Relaxed structures: Ra2Sn

Films of Ra2Sn with (111) faces were cut to different thicknesses. Each has the bulk's composition, and bare surfaces. The in-plane lattice was held at the bulk's, and all atoms relaxed.

Ra2Sn (Fm-3m), relaxed in HSE06 (our DFT code):
{"group": "Fm-3m", "cell": {"a": 8.659}, "sites": [["Ra", "8c", 0.25, 0.25, 0.25], ["Sn", "4a", 0, 0, 0]]}

Ra2Sn (Fm-3m), relaxed in SCAN+rVV10 (VASP):
{"group": "Fm-3m", "cell": {"a": 8.534}, "sites": [["Ra", "8c", 0.25, 0.25, 0.25], ["Sn", "4a", 0, 0, 0]]}

The (111) surface of Ra2Sn (Fm-3m), 4.9 Å film, relaxed in HSE06 (our DFT code):
3
Lattice="6.1228 0 0 -3.0614 5.3025 0 0 0 15.4474" pbc="T T F"
Ra 0 0 6.4
Sn 0 3.535 7.724
Ra 3.061 1.767 9.048

The (111) surface of Ra2Sn (Fm-3m), 4.9 Å film, relaxed in PBEsol (our DFT code):
3
Lattice="5.9948 0 0 -2.9974 5.1917 0 0 0 15.4474" pbc="T T F"
Ra 0 0 6.402
Sn 0 3.461 7.724
Ra 2.997 1.731 9.045

The (111) surface of Ra2Sn (Fm-3m), 4.9 Å film, relaxed in r2SCAN (our DFT code):
3
Lattice="6.1205 0 0 -3.0602 5.3005 0 0 0 15.4474" pbc="T T F"
Ra 0 0 6.397
Sn 0 3.534 7.724
Ra 3.06 1.767 9.05

The (111) surface of Ra2Sn (Fm-3m), 4.9 Å film, relaxed in r2SCAN+SOC (our DFT code):
3
Lattice="6.1099 0 0 -3.055 5.2914 0 0 0 15.4474" pbc="T T F"
Ra 0 0 6.398
Sn 0 3.528 7.724
Ra 3.055 1.764 9.05

The (111) surface of Ra2Sn (Fm-3m), 4.9 Å film, relaxed in SCAN+rVV10 (VASP):
3
Lattice="6.0348 0 0 -3.0174 5.2263 0 0 0 15.4474" pbc="T T F"
Ra 0 0 6.386
Sn 0 3.484 7.724
Ra 3.017 1.742 9.061

The (111) surface of Ra2Sn (Fm-3m), 9.8 Å film, relaxed in HSE06 (our DFT code):
6
Lattice="6.1228 0 0 -3.0614 5.3025 0 0 0 20.3421" pbc="T T F"
Ra 0 0 6.37
Sn 0 3.535 7.637
Ra 3.061 1.767 8.931
Ra 0 3.535 11.412
Sn 3.061 1.767 12.705
Ra 0 0 13.973

The (111) surface of Ra2Sn (Fm-3m), 9.8 Å film, relaxed in SCAN+rVV10 (VASP):
6
Lattice="6.0348 0 0 -3.0174 5.2263 0 0 0 20.3421" pbc="T T F"
Ra 0 0 6.378
Sn 0 3.484 7.646
Ra 3.017 1.742 8.952
Ra 0 3.484 11.39
Sn 3.017 1.742 12.696
Ra 0 0 13.964

The (111) surface of Ra2Sn (Fm-3m), 14.7 Å film, relaxed in HSE06 (our DFT code):
9
Lattice="6.1228 0 0 -3.0614 5.3025 0 0 0 25.2369" pbc="T T F"
Ra 0 0 6.318
Sn 0 3.535 7.587
Ra 3.061 1.767 8.876
Ra 0 3.535 11.366
Sn 3.061 1.767 12.618
Ra 0 0 13.871
Ra 3.061 1.767 16.361
Sn 0 0 17.65
Ra 0 3.535 18.919

The (111) surface of Ra2Sn (Fm-3m), 14.7 Å film, relaxed in PBEsol (our DFT code):
9
Lattice="5.9948 0 0 -2.9974 5.1917 0 0 0 25.2369" pbc="T T F"
Ra 0 0 6.433
Sn 0 3.461 7.684
Ra 2.997 1.731 8.962
Ra 0 3.461 11.389
Sn 2.997 1.731 12.618
Ra 0 0 13.848
Ra 2.997 1.731 16.275
Sn 0 0 17.553
Ra 0 3.461 18.804

The (111) surface of Ra2Sn (Fm-3m), 14.7 Å film, relaxed in r2SCAN (our DFT code):
9
Lattice="6.1205 0 0 -3.0602 5.3005 0 0 0 25.2369" pbc="T T F"
Ra 0 0 6.318
Sn 0 3.534 7.592
Ra 3.06 1.767 8.88
Ra 0 3.534 11.364
Sn 3.06 1.767 12.618
Ra 0 0 13.873
Ra 3.06 1.767 16.357
Sn 0 0 17.645
Ra 0 3.534 18.919

The (111) surface of Ra2Sn (Fm-3m), 14.7 Å film, relaxed in r2SCAN+SOC (our DFT code):
9
Lattice="6.1099 0 0 -3.055 5.2914 0 0 0 25.2369" pbc="T T F"
Ra 0 0 6.328
Sn 0 3.528 7.599
Ra 3.055 1.764 8.886
Ra 0 3.528 11.365
Sn 3.055 1.764 12.618
Ra 0 0 13.872
Ra 3.055 1.764 16.351
Sn 0 0 17.638
Ra 0 3.528 18.909

The (111) surface of Ra2Sn (Fm-3m), 19.6 Å film, relaxed in HSE06 (our DFT code):
12
Lattice="6.1228 0 0 -3.0614 5.3025 0 0 0 30.1317" pbc="T T F"
Ra 0 0 6.267
Sn 0 3.535 7.536
Ra 3.061 1.767 8.825
Ra 0 3.535 11.313
Sn 3.061 1.767 12.569
Ra 0 0 13.816
Ra 3.061 1.767 16.315
Sn 0 0 17.563
Ra 0 3.535 18.818
Ra 0 0 21.307
Sn 0 3.535 22.595
Ra 3.061 1.767 23.865

The (111) surface of Ra2Sn (Fm-3m), 19.6 Å film, relaxed in PBEsol (our DFT code):
12
Lattice="5.9948 0 0 -2.9974 5.1917 0 0 0 30.1317" pbc="T T F"
Ra 0 0 6.438
Sn 0 3.461 7.688
Ra 2.997 1.731 8.964
Ra 0 3.461 11.392
Sn 2.997 1.731 12.623
Ra 0 0 13.844
Ra 2.997 1.731 16.287
Sn 0 0 17.509
Ra 0 3.461 18.739
Ra 0 0 21.167
Sn 0 3.461 22.444
Ra 2.997 1.731 23.694

The (111) surface of Ra2Sn (Fm-3m), 19.6 Å film, relaxed in r2SCAN (our DFT code):
12
Lattice="6.1205 0 0 -3.0602 5.3005 0 0 0 30.1317" pbc="T T F"
Ra 0 0 6.266
Sn 0 3.534 7.541
Ra 3.06 1.767 8.828
Ra 0 3.534 11.313
Sn 3.06 1.767 12.57
Ra 0 0 13.816
Ra 3.06 1.767 16.316
Sn 0 0 17.562
Ra 0 3.534 18.819
Ra 0 0 21.304
Sn 0 3.534 22.591
Ra 3.06 1.767 23.865

The (111) surface of Ra2Sn (Fm-3m), 19.6 Å film, relaxed in r2SCAN+SOC (our DFT code):
12
Lattice="6.1099 0 0 -3.055 5.2914 0 0 0 30.1317" pbc="T T F"
Ra 0 0 6.281
Sn 0 3.528 7.553
Ra 3.055 1.764 8.839
Ra 0 3.528 11.318
Sn 3.055 1.764 12.574
Ra 0 0 13.818
Ra 3.055 1.764 16.313
Sn 0 0 17.558
Ra 0 3.528 18.814
Ra 0 0 21.293
Sn 0 3.528 22.579
Ra 3.055 1.764 23.851
